Relaxed point defects in Y2Re3Si5 (P4/mnc)

Each is one defect in a periodic cell, named by the atoms that it adds and removes. Nearby atoms may have rearranged, and its site needn't be the most stable one. Unless it was free, the lattice is the bulk crystal's, which may come from another functional.

One Y vacancy (Re24Si40Y15), relaxed in r2SCAN:
79
Lattice="0 0 11.0366 0 -10.9494 -5.5183 10.9494 0 5.5183" pbc="T T T"
Si 0.013 -10.905 -4.158
Si 0.299 -7.517 -2.89
Re 1.606 -9.572 -2.701
Si 3.592 -9.068 -1.377
Re 0.001 -5.476 -1.401
Y 8.363 -10.086 0
Si 5.763 -8.934 0
Y 0.857 -8.324 0
Re 4.118 -7.098 0
Si 2.024 -5.757 0
Re 3.857 -4.122 0
Si 3.592 -9.068 1.377
Si 9.084 -7.36 1.395
Re 0.001 -5.476 1.401
Si 5.481 -5.484 1.388
Si 1.886 -3.602 1.39
Re 1.606 -9.572 2.701
Si 3.428 -0.27 2.747
Si 7.519 -10.658 2.768
Re 9.595 -9.336 2.79
Y 6.34 -8.078 2.775
Y 2.868 -6.347 2.766
Y 8.079 -4.608 2.762
Y 4.6 -2.872 2.762
Re 1.359 -1.617 2.75
Si 0.299 -7.517 2.89
Si 9.085 -7.338 4.129
Si 5.488 -5.464 4.12
Si 1.885 -3.619 4.147
Si 7.357 -1.882 4.13
Re 5.474 -0.003 4.115
Si 0.013 -10.905 4.158
Si 3.502 -9.039 4.183
Si 0.001 -0.02 4.165
Y 8.343 -10.077 5.518
Si 5.755 -8.918 5.518
Re 4.158 -7.081 5.518
Re 7.104 -6.828 5.518
Si 2.031 -5.937 5.518
Si 8.933 -5.184 5.518
Re 3.856 -4.121 5.518
Re 6.843 -3.85 5.518
Y 10.102 -2.579 5.518
Si 5.186 -2.032 5.518
Y 2.601 -0.861 5.518
Si 3.502 -9.039 6.854
Si 9.085 -7.338 6.907
Si 5.488 -5.464 6.917
Si 1.885 -3.619 6.889
Si 7.357 -1.882 6.906
Si 0.001 -0.02 6.872
Re 5.474 -0.003 6.921
Re 9.595 -9.336 8.246
Si 7.519 -10.658 8.269
Y 6.34 -8.078 8.262
Y 2.868 -6.347 8.271
Y 8.079 -4.608 8.275
Si 10.671 -3.443 8.283
Y 4.6 -2.872 8.274
Re 1.359 -1.617 8.286
Re 9.34 -1.36 8.274
Si 3.428 -0.27 8.289
Si 9.084 -7.36 9.641
Si 5.481 -5.484 9.649
Si 1.886 -3.602 9.647
Re 10.942 -5.461 9.71
Si 7.349 -1.88 9.651
Re 5.475 -0.007 9.666
Re 7.106 -6.863 11.037
Si 8.881 -5.194 11.037
Re 6.832 -3.858 11.037
Y 10.074 -2.597 11.037
Si 5.175 -2.043 11.037
Y 2.591 -0.849 11.037
Re 10.942 -5.461 12.363
Si 7.349 -1.88 12.422
Re 5.475 -0.007 12.407
Si 10.671 -3.443 13.79
Re 9.34 -1.36 13.799

One Re vacancy (Re23Si40Y16), relaxed in r2SCAN:
79
Lattice="0 0 11.0366 0 -10.9494 -5.5183 10.9494 0 5.5183" pbc="T T T"
Re 1.618 -9.591 -2.767
Si 0.292 -7.5 -2.777
Re 5.497 -10.945 -1.423
Si 3.582 -9.076 -1.363
Y 8.343 -10.097 0
Si 5.759 -8.943 0
Y 0.844 -8.349 0
Re 4.116 -7.089 0
Si 2.002 -5.769 0
Re 3.852 -4.139 0
Re 5.497 -10.945 1.423
Si 3.582 -9.076 1.363
Si 9.063 -7.366 1.378
Si 5.467 -5.485 1.394
Si 1.883 -3.619 1.392
Si 0.009 -0.006 1.376
Si 3.456 -0.27 2.735
Si 7.523 -10.659 2.775
Re 1.618 -9.591 2.767
Re 9.599 -9.336 2.767
Y 6.328 -8.074 2.762
Si 0.292 -7.5 2.777
Y 2.87 -6.342 2.755
Y 8.067 -4.631 2.77
Y 4.576 -2.89 2.757
Re 1.393 -1.622 2.751
Si 3.597 -9.061 4.133
Si 9.063 -7.338 4.127
Re 10.942 -5.479 4.106
Si 7.371 -1.873 4.117
Si 5.433 -5.437 4.167
Si 0.011 0 4.157
Si 1.798 -3.517 4.295
Y 8.374 -10.096 5.518
Si 5.79 -8.913 5.518
Y 0.891 -8.347 5.518
Re 4.15 -7.086 5.518
Re 7.081 -6.824 5.518
Si 2.205 -5.67 5.518
Si 8.923 -5.177 5.518
Re 6.797 -3.831 5.518
Y 10.106 -2.609 5.518
Si 5.257 -1.946 5.518
Y 2.592 -0.788 5.518
Si 1.798 -3.517 6.742
Si 3.597 -9.061 6.904
Si 9.063 -7.338 6.91
Re 10.942 -5.479 6.93
Si 5.433 -5.437 6.869
Si 7.371 -1.873 6.92
Si 0.011 0 6.879
Si 7.523 -10.659 8.261
Re 9.599 -9.336 8.27
Y 6.328 -8.074 8.274
Y 2.87 -6.342 8.282
Y 8.067 -4.631 8.267
Si 10.678 -3.465 8.301
Y 4.576 -2.89 8.28
Re 1.393 -1.622 8.286
Re 9.352 -1.372 8.28
Si 3.456 -0.27 8.302
Si 5.467 -5.485 9.643
Si 1.883 -3.619 9.644
Si 9.063 -7.366 9.659
Si 7.366 -1.887 9.668
Si 0.009 -0.006 9.661
Re 5.487 -0.019 9.699
Re 10.942 -5.506 9.764
Re 7.086 -6.858 11.037
Si 8.858 -5.187 11.037
Re 6.823 -3.875 11.037
Y 10.098 -2.597 11.037
Si 5.171 -2.074 11.037
Y 2.591 -0.874 11.037
Re 10.942 -5.506 12.309
Si 7.366 -1.887 12.405
Re 5.487 -0.019 12.374
Si 10.678 -3.465 13.772
Re 9.352 -1.372 13.793

One Si vacancy (Re24Si39Y16), relaxed in r2SCAN:
79
Lattice="0 0 11.0366 0 -10.9494 -5.5183 10.9494 0 5.5183" pbc="T T T"
Re 1.623 -9.613 -2.758
Si 0.316 -7.575 -2.752
Re 5.476 -10.947 -1.366
Si 3.59 -9.072 -1.381
Y 8.347 -10.093 -0.004
Si 5.752 -8.908 0.004
Y 0.862 -8.338 0.007
Re 4.094 -7.089 -0.011
Si 1.997 -5.737 -0.027
Re 3.852 -4.119 -0.005
Si 3.59 -9.052 1.387
Si 9.064 -7.36 1.38
Re 0.001 -5.474 1.38
Si 5.451 -5.472 1.398
Si 1.877 -3.598 1.38
Si 0.002 -0.024 1.361
Re 9.589 -9.348 2.742
Si 7.516 -10.672 2.755
Re 1.612 -9.562 2.757
Y 6.331 -8.077 2.764
Si 0.271 -7.478 2.778
Y 2.847 -6.332 2.769
Y 8.083 -4.572 2.766
Y 4.606 -2.883 2.756
Re 1.356 -1.622 2.764
Si 3.446 -0.3 2.769
Re 10.935 -5.499 4.03
Si 0.001 -10.948 4.149
Re 5.477 -10.948 4.125
Si 3.599 -9.059 4.132
Si 9.065 -7.361 4.117
Si 5.476 -5.474 4.128
Si 7.365 -1.875 4.146
Si 1.903 -3.581 4.212
Si 0.001 -0.012 4.156
Y 8.354 -10.087 5.519
Si 5.766 -8.917 5.517
Y 0.903 -8.341 5.512
Re 4.12 -7.102 5.53
Re 7.099 -6.835 5.513
Si 8.946 -5.204 5.499
Re 3.911 -4.128 5.46
Re 6.863 -3.863 5.52
Y 10.092 -2.627 5.509
Si 5.194 -2.047 5.519
Y 2.604 -0.883 5.536
Si 2.058 -5.687 5.568
Si 3.599 -9.075 6.905
Si 9.074 -7.35 6.898
Si 5.468 -5.466 6.907
Si 7.373 -1.885 6.89
Si 0.008 -0.007 6.888
Re 5.475 0 6.898
Si 7.508 -10.658 8.278
Re 9.59 -9.326 8.283
Y 6.337 -8.07 8.277
Y 2.87 -6.319 8.277
Y 8.086 -4.612 8.27
Si 10.687 -3.477 8.305
Y 4.591 -2.87 8.26
Re 1.347 -1.563 8.336
Re 9.335 -1.38 8.288
Si 3.428 -0.281 8.277
Si 5.463 -5.473 9.64
Si 1.893 -3.572 9.584
Si 9.063 -7.359 9.679
Si 7.352 -1.885 9.659
Re 10.925 -5.49 9.765
Si 8.849 -5.159 11.029
Re 6.811 -3.852 11.036
Y 10.106 -2.605 11.037
Si 5.175 -2.029 11.027
Y 2.592 -0.869 11.04
Re 7.076 -6.835 11.053
Re 10.875 -5.549 12.416
Si 7.349 -1.876 12.409
Re 5.474 -0.001 12.416
Si 10.737 -3.416 13.746
Re 9.322 -1.355 13.784
